Relaxed structures from a DFT study of Pt on Ga's site in Ga2O3 (C2/m)

They can include metastable forms and reference structures, such as a clean host or a free molecule. Learned potentials proposed many of the starting structures, and made any amorphous part.

A periodic cell (Ga67O102Pt, charge -1), relaxed in HSE06:
170
Lattice="-3.3507 -4.5598 -11.2842 -1.3888 -12.1593 5.641 -10.8679 6.0797 -5.6454" pbc="T T T"
Ga -13.53 1.507 -15.277
O -13.07 -4.558 -13.496
O -13.085 -1.525 -13.491
O -13.08 1.504 -13.498
Ga -10.185 -3.049 -12.938
Ga -10.197 -0.014 -12.937
O -9.18 -4.56 -12.677
O -9.203 -1.53 -12.655
Ga -13.396 -6.084 -12.345
Ga -13.433 -3.04 -12.334
Ga -13.445 -0.009 -12.336
O -11.515 -6.077 -11.665
O -5.369 -4.557 -11.689
O -11.542 -3.031 -11.661
O -11.551 -0.013 -11.651
O -7.422 -6.076 -10.97
O -13.537 -7.601 -10.948
O -13.584 -4.548 -10.937
O -7.429 -3.064 -10.916
O -13.595 -1.52 -10.928
Ga -5.544 -6.078 -10.256
Ga -11.697 -4.537 -10.258
Ga -5.502 -3.027 -10.273
Ga -11.676 -10.64 -10.245
Ga -11.653 -7.583 -10.244
Ga -11.697 -1.514 -10.244
Ga -11.716 1.507 -10.24
O -9.806 -4.525 -9.972
O -9.738 -7.543 -9.875
O -3.622 -6.103 -9.95
O -9.792 -1.519 -9.916
O -9.841 1.482 -9.877
Ga -8.786 -9.091 -9.583
Ga -8.739 -6.006 -9.623
Ga -8.78 -3.038 -9.619
Ga -8.788 -0.004 -9.624
O -12.024 -12.157 -9.078
O -12.025 -9.119 -9.103
O -5.9 -7.603 -9.098
O -12.062 -6.056 -9.113
O -5.701 -4.531 -9.147
O -12.054 -3.025 -9.084
O -5.841 -1.539 -9.078
O -12.079 -0.006 -9.077
O -12.03 3.044 -9.086
O -7.924 -5.53 -8.116
O -8.325 -2.895 -7.854
O -8.343 -12.169 -7.819
O -8.359 -9.198 -7.806
O -8.326 0.048 -7.847
Ga -5.443 -10.653 -7.297
Ga -11.588 -9.14 -7.319
Ga -5.487 -7.604 -7.315
Ga -11.588 -6.04 -7.345
Ga -5.494 -4.576 -7.34
Ga -11.558 -3.019 -7.319
Ga -5.428 -1.537 -7.298
Ga -11.59 0.017 -7.313
Ga -11.569 3.046 -7.312
O -10.664 -7.585 -7.108
O -10.559 -4.542 -7.067
O -4.432 -12.167 -7.037
O -10.611 -10.656 -6.988
O -4.474 -9.117 -7.026
O -4.489 -6.091 -7.016
O -4.46 -3.065 -7.008
O -10.596 -1.49 -7.011
O -10.592 1.526 -7.007
O -10.571 4.561 -7.04
Ga -8.622 -4.488 -6.764
Ga -8.673 -13.697 -6.667
Ga -2.558 -3.053 -6.696
Ga -8.674 -1.458 -6.681
Ga -8.67 1.539 -6.675
Ga -8.689 -10.674 -6.603
Pt -8.71 -7.579 -6.637
O -6.752 -13.703 -6.013
O -6.747 -10.7 -5.986
O -12.925 -9.134 -6.012
O -6.789 -7.618 -5.975
O -12.904 -6.065 -6.021
O -6.748 -4.506 -5.966
O -6.767 -1.485 -5.997
O -6.766 1.525 -5.982
O -8.821 -12.273 -5.255
O -8.826 -5.993 -5.324
O -2.724 -4.565 -5.28
O -8.827 -3.007 -5.294
O -2.69 -1.524 -5.283
O -8.833 0.016 -5.275
O -8.823 3.032 -5.266
O -8.793 -9.594 -4.99
Ga -6.91 -12.182 -4.583
Ga -13.058 -7.614 -4.618
Ga -6.944 -6.072 -4.6
Ga -6.939 -3.03 -4.606
Ga -6.93 0.006 -4.59
Ga -6.939 3.04 -4.584
Ga -6.977 -9.179 -4.539
O -4.968 -15.187 -4.318
O -4.983 -12.183 -4.287
O -5.041 -9.115 -4.265
O -11.132 -7.626 -4.31
O -5.041 -6.079 -4.257
O -11.15 -4.568 -4.298
O -5.028 -3.023 -4.253
O -11.162 -1.529 -4.277
O -5.02 0.015 -4.255
O -11.167 1.508 -4.274
Ga -3.987 -13.684 -3.986
Ga -4.056 -10.637 -3.981
Ga -4.054 -7.601 -3.972
Ga -10.163 -6.093 -4.008
Ga -4.06 -4.554 -3.976
Ga -10.162 -3.048 -4.001
Ga -4.031 -1.508 -3.989
Ga -10.18 -0.008 -3.983
Ga -10.172 3.022 -3.982
Ga -10.204 -9.174 -3.946
O -7.128 -10.716 -3.367
O -7.309 -7.604 -3.436
O -7.29 -4.556 -3.436
O -7.283 -1.514 -3.439
O -7.287 1.52 -3.43
O -3.567 -13.694 -2.204
O -3.599 -10.64 -2.203
O -9.736 -9.108 -2.174
O -3.599 -7.596 -2.195
O -9.707 -6.082 -2.228
O -3.601 -4.559 -2.198
O -9.701 -3.042 -2.227
O -3.57 -1.52 -2.222
O -3.578 1.524 -2.201
Ga -6.833 -7.607 -1.665
Ga -6.819 -4.561 -1.669
Ga -6.818 -1.519 -1.668
Ga -6.779 -10.666 -1.597
O -5.845 -6.086 -1.375
O -11.942 -4.564 -1.411
O -5.838 -3.04 -1.368
O -5.811 -12.196 -1.317
O -5.834 -9.112 -1.344
Ga -10.037 -4.558 -1.063
Ga -3.912 -0.004 -1.052
Ga -3.912 -12.17 -1.048
Ga -3.924 -9.117 -1.04
Ga -10.055 -7.588 -1.043
Ga -3.941 -6.076 -1.031
Ga -3.926 -3.029 -1.048
O -2.034 -9.116 -0.37
O -8.165 -7.598 -0.359
O -2.054 -6.074 -0.358
O -8.152 -4.557 -0.368
O -2.037 -3.047 -0.37
O -10.212 -6.088 0.347
O -4.086 -10.631 0.368
O -4.094 -7.597 0.38
O -4.105 -4.557 0.378
Ga -2.195 -10.639 1.034
Ga -2.206 -7.6 1.049
Ga -2.213 -4.565 1.046
O -6.417 -9.106 1.385
O -6.417 -6.061 1.374
Ga -5.423 -10.623 1.67
Ga -5.433 -7.58 1.69
O -2.52 -12.168 2.179
O -2.537 -9.126 2.2
O -2.545 -6.087 2.209
Ga -2.072 -12.158 3.953
Ga -2.07 -9.126 3.973

A periodic cell (Ga67O102Pt, charge +1), relaxed in HSE06:
170
Lattice="-3.3507 -4.5598 -11.2842 -1.3888 -12.1593 5.641 -10.8679 6.0797 -5.6454" pbc="T T T"
Ga -13.523 1.518 -15.267
O -13.062 -4.558 -13.492
O -13.068 -1.519 -13.493
O -13.062 1.521 -13.493
Ga -10.172 -0.01 -12.95
Ga -10.171 -3.043 -12.949
O -9.186 -4.563 -12.653
O -9.179 -1.524 -12.66
Ga -13.404 -6.077 -12.335
Ga -13.396 -3.04 -12.335
Ga -13.396 0.002 -12.335
O -11.51 0.002 -11.651
O -11.515 -6.08 -11.646
O -5.39 -4.564 -11.646
O -11.509 -3.04 -11.649
O -13.573 -7.6 -10.925
O -7.443 -6.082 -10.922
O -13.564 -4.558 -10.929
O -7.437 -3.041 -10.927
O -13.559 -1.518 -10.928
Ga -11.682 -10.643 -10.244
Ga -11.692 -7.597 -10.242
Ga -5.552 -6.079 -10.247
Ga -11.678 -4.553 -10.247
Ga -5.554 -3.046 -10.235
Ga -11.674 -1.517 -10.241
Ga -11.679 1.519 -10.243
O -9.776 -7.599 -9.899
O -3.644 -6.081 -9.91
O -9.765 -4.558 -9.898
O -9.763 -1.516 -9.916
O -9.76 1.521 -9.925
Ga -8.791 -9.116 -9.641
Ga -8.791 -6.083 -9.642
Ga -8.776 -3.034 -9.631
Ga -8.778 0 -9.621
O -12.018 -12.16 -9.083
O -12.028 -9.123 -9.089
O -5.913 -7.6 -9.089
O -12.029 -6.072 -9.09
O -5.906 -4.567 -9.076
O -12.019 -3.036 -9.084
O -5.897 -1.524 -9.08
O -12.016 0.004 -9.084
O -12.006 3.043 -9.087
O -8.314 -12.175 -7.857
O -8.315 -3.021 -7.854
O -8.342 -9.132 -7.834
O -8.344 -6.064 -7.834
O -8.318 0.013 -7.849
Ga -5.435 -13.679 -7.306
Ga -5.434 -10.64 -7.305
Ga -11.584 -9.147 -7.32
Ga -5.4 -7.599 -7.342
Ga -11.586 -6.049 -7.319
Ga -5.437 -4.559 -7.304
Ga -11.568 -3.026 -7.308
Ga -5.439 -1.521 -7.304
Ga -11.564 0.007 -7.307
Ga -11.567 3.043 -7.307
O -10.602 -7.598 -7.067
O -4.449 -12.158 -7.013
O -10.571 -10.645 -7.017
O -4.447 -9.12 -7.009
O -4.448 -6.078 -7.008
O -10.574 -4.549 -7.016
O -4.453 -3.041 -7.013
O -10.573 -1.512 -7.018
O -10.574 1.526 -7.02
O -10.573 4.562 -7.027
Ga -8.658 -13.701 -6.697
Ga -8.665 -10.7 -6.687
Ga -8.669 -4.496 -6.686
Ga -2.54 -3.039 -6.692
Ga -8.664 -1.497 -6.691
Ga -8.665 1.527 -6.684
Pt -8.666 -7.598 -6.604
O -6.777 -13.679 -6.006
O -6.779 -10.629 -6.002
O -12.903 -9.118 -6.013
O -6.769 -7.598 -6.022
O -12.905 -6.08 -6.012
O -6.782 -4.569 -6.001
O -6.78 -1.52 -6.004
O -6.779 1.523 -6.003
O -8.825 -12.155 -5.282
O -8.825 -9.117 -5.284
O -8.827 -6.079 -5.284
O -2.695 -4.557 -5.282
O -8.829 -3.041 -5.279
O -2.702 -1.52 -5.281
O -8.83 0.004 -5.281
O -8.828 3.044 -5.283
Ga -6.934 -12.173 -4.594
Ga -6.897 -9.15 -4.559
Ga -13.078 -7.597 -4.606
Ga -6.898 -6.048 -4.56
Ga -6.936 -3.025 -4.594
Ga -6.942 0.005 -4.593
Ga -6.939 3.039 -4.595
O -5.034 -15.203 -4.27
O -5.029 -12.157 -4.269
O -5.009 -9.119 -4.273
O -11.147 -7.597 -4.312
O -5.009 -6.081 -4.272
O -11.152 -4.554 -4.283
O -5.029 -3.043 -4.268
O -11.159 -1.514 -4.273
O -5.032 -0.002 -4.272
O -11.161 1.524 -4.269
Ga -4.046 -13.682 -3.98
Ga -4.025 -10.647 -3.979
Ga -10.197 -9.116 -3.959
Ga -4.015 -7.6 -3.977
Ga -10.2 -6.075 -3.959
Ga -4.026 -4.554 -3.98
Ga -10.173 -3.03 -3.977
Ga -4.044 -1.52 -3.982
Ga -10.171 0.005 -3.982
Ga -10.167 3.041 -3.985
O -7.267 -7.599 -3.457
O -7.291 -10.646 -3.435
O -7.291 -4.552 -3.434
O -7.285 -1.517 -3.437
O -7.283 1.522 -3.437
O -3.586 -13.68 -2.206
O -3.578 -10.641 -2.205
O -9.704 -9.111 -2.206
O -3.577 -7.6 -2.203
O -9.705 -6.079 -2.206
O -3.581 -4.561 -2.204
O -9.712 -3.039 -2.205
O -3.582 -1.524 -2.208
O -3.577 1.509 -2.212
Ga -6.827 -10.642 -1.654
Ga -6.827 -7.599 -1.666
Ga -6.828 -4.556 -1.655
Ga -6.827 -1.519 -1.664
O -5.84 -12.161 -1.376
O -5.838 -9.119 -1.389
O -5.84 -6.079 -1.382
O -11.965 -4.56 -1.38
O -5.838 -3.039 -1.368
Ga -3.925 -3.041 -1.053
Ga -3.925 -0.006 -1.053
Ga -3.93 -12.16 -1.049
Ga -3.924 -9.121 -1.048
Ga -10.056 -7.595 -1.036
Ga -3.925 -6.082 -1.049
Ga -10.057 -4.555 -1.044
O -2.037 -9.118 -0.363
O -8.163 -7.596 -0.366
O -2.037 -6.076 -0.362
O -8.167 -4.559 -0.361
O -2.04 -3.039 -0.365
O -4.089 -10.64 0.358
O -4.089 -7.599 0.356
O -10.22 -6.081 0.358
O -4.094 -4.56 0.362
Ga -2.205 -10.634 1.044
Ga -2.203 -7.597 1.047
Ga -2.201 -4.563 1.037
O -6.416 -9.123 1.365
O -6.415 -6.08 1.382
Ga -5.43 -10.643 1.656
Ga -5.428 -7.606 1.651
O -2.527 -12.159 2.199
O -2.54 -9.118 2.203
O -2.554 -6.075 2.207
Ga -2.088 -12.158 3.98

A periodic cell (Ga67O102Pt, net moment 1 μB), relaxed in HSE06:
170
Lattice="-3.3507 -4.5598 -11.2842 -1.3888 -12.1593 5.641 -10.8679 6.0797 -5.6454" pbc="T T T"
Ga -13.519 1.513 -15.271
O -13.065 -4.56 -13.497
O -13.074 -1.521 -13.494
O -13.064 1.514 -13.495
Ga -10.178 -3.045 -12.946
Ga -10.182 -0.01 -12.944
O -9.183 -4.562 -12.672
O -9.19 -1.527 -12.657
Ga -13.4 -6.082 -12.343
Ga -13.412 -3.041 -12.339
Ga -13.413 -0.002 -12.337
O -11.515 -6.08 -11.661
O -5.38 -4.56 -11.66
O -11.528 -3.034 -11.658
O -11.528 -0.005 -11.651
O -13.557 -7.603 -10.937
O -7.435 -6.073 -10.95
O -13.574 -4.555 -10.936
O -7.435 -3.047 -10.926
O -13.578 -1.518 -10.929
Ga -11.692 -4.543 -10.256
Ga -11.677 -10.642 -10.246
Ga -11.673 -7.592 -10.246
Ga -5.552 -6.077 -10.247
Ga -5.535 -3.041 -10.248
Ga -11.691 -1.514 -10.244
Ga -11.694 1.515 -10.24
O -9.79 -4.529 -9.955
O -9.758 -7.575 -9.897
O -3.638 -6.086 -9.922
O -9.783 -1.512 -9.919
O -9.799 1.5 -9.897
Ga -8.779 -6.035 -9.654
Ga -8.787 -9.105 -9.616
Ga -8.785 -3.026 -9.636
Ga -8.784 -0.003 -9.621
O -12.02 -12.159 -9.081
O -12.026 -9.122 -9.098
O -5.903 -7.601 -9.091
O -12.041 -6.063 -9.105
O -5.851 -4.552 -9.098
O -12.04 -3.029 -9.087
O -5.872 -1.531 -9.079
O -12.049 0.001 -9.081
O -12.014 3.044 -9.087
O -8.197 -5.857 -7.951
O -8.317 -2.97 -7.867
O -8.328 -12.172 -7.837
O -8.333 -9.179 -7.832
O -8.322 0.024 -7.848
Ga -5.438 -10.648 -7.301
Ga -11.581 -9.139 -7.322
Ga -5.433 -7.601 -7.327
Ga -11.583 -6.045 -7.334
Ga -5.445 -4.561 -7.314
Ga -11.569 -3.022 -7.316
Ga -5.43 -1.526 -7.304
Ga -11.576 0.011 -7.311
Ga -11.568 3.044 -7.309
O -10.624 -7.589 -7.098
O -4.44 -12.165 -7.025
O -10.589 -10.649 -7.005
O -4.456 -9.121 -7.02
O -4.458 -6.081 -7.016
O -10.575 -4.541 -7.038
O -4.445 -3.046 -7.014
O -10.582 -1.503 -7.02
O -10.582 1.525 -7.014
O -10.572 4.56 -7.029
Ga -8.664 -13.696 -6.683
Ga -8.649 -4.49 -6.73
Ga -2.538 -3.043 -6.693
Ga -8.667 -1.486 -6.691
Ga -8.668 1.528 -6.676
Ga -8.674 -10.685 -6.642
Pt -8.668 -7.589 -6.63
O -6.765 -13.692 -6.007
O -6.757 -10.671 -5.991
O -12.907 -9.124 -6.012
O -6.759 -7.608 -5.994
O -12.9 -6.074 -6.015
O -6.761 -4.533 -5.993
O -6.772 -1.505 -6.006
O -6.772 1.521 -5.992
O -8.824 -12.205 -5.268
O -8.819 -6.029 -5.297
O -2.705 -4.558 -5.282
O -8.827 -3.024 -5.295
O -2.69 -1.52 -5.283
O -8.831 0.008 -5.281
O -8.827 3.039 -5.273
O -8.805 -9.335 -5.153
Ga -6.92 -12.178 -4.591
Ga -13.059 -7.605 -4.611
Ga -6.92 -6.06 -4.581
Ga -6.933 -3.03 -4.607
Ga -6.935 0.004 -4.594
Ga -6.938 3.039 -4.589
Ga -6.939 -9.166 -4.548
O -5.009 -15.2 -4.283
O -5.006 -12.171 -4.273
O -5.026 -9.122 -4.265
O -11.13 -7.616 -4.311
O -5.023 -6.079 -4.267
O -11.149 -4.562 -4.288
O -5.024 -3.033 -4.266
O -11.158 -1.522 -4.279
O -5.024 0.005 -4.267
O -11.163 1.518 -4.273
Ga -4.019 -13.687 -3.983
Ga -4.037 -10.644 -3.98
Ga -4.037 -7.602 -3.975
Ga -10.175 -6.085 -3.984
Ga -4.039 -4.554 -3.978
Ga -10.165 -3.04 -3.993
Ga -4.033 -1.514 -3.988
Ga -10.175 -0.001 -3.985
Ga -10.173 3.035 -3.984
Ga -10.191 -9.153 -3.949
O -7.229 -10.684 -3.402
O -7.285 -7.6 -3.444
O -7.284 -4.551 -3.438
O -7.283 -1.518 -3.445
O -7.284 1.52 -3.435
O -3.57 -13.685 -2.207
O -3.584 -10.64 -2.203
O -9.717 -9.116 -2.185
O -3.589 -7.599 -2.2
O -9.707 -6.083 -2.216
O -3.588 -4.56 -2.203
O -9.706 -3.042 -2.22
O -3.572 -1.521 -2.217
O -3.575 1.516 -2.208
Ga -6.828 -7.602 -1.665
Ga -6.821 -4.557 -1.664
Ga -6.824 -1.519 -1.672
Ga -6.805 -10.654 -1.629
O -5.822 -12.175 -1.351
O -5.836 -9.118 -1.367
O -5.84 -6.081 -1.38
O -11.954 -4.563 -1.389
O -5.836 -3.038 -1.373
Ga -10.046 -4.558 -1.056
Ga -3.924 -3.035 -1.052
Ga -3.918 -0.004 -1.057
Ga -3.917 -12.165 -1.048
Ga -3.925 -9.119 -1.044
Ga -10.054 -7.595 -1.04
Ga -3.931 -6.079 -1.041
O -2.037 -9.115 -0.365
O -8.163 -7.599 -0.363
O -2.044 -6.076 -0.361
O -8.16 -4.558 -0.368
O -2.038 -3.041 -0.366
O -4.085 -10.637 0.363
O -4.091 -7.597 0.368
O -10.215 -6.085 0.353
O -4.097 -4.557 0.366
Ga -2.197 -10.638 1.04
Ga -2.203 -7.6 1.048
Ga -2.207 -4.564 1.042
O -6.415 -9.115 1.375
O -6.416 -6.072 1.373
Ga -5.426 -10.634 1.662
Ga -5.43 -7.593 1.672
O -2.519 -12.164 2.192
O -2.537 -9.123 2.202
O -2.544 -6.082 2.207
Ga -2.079 -12.159 3.971
Ga -2.078 -9.124 3.977
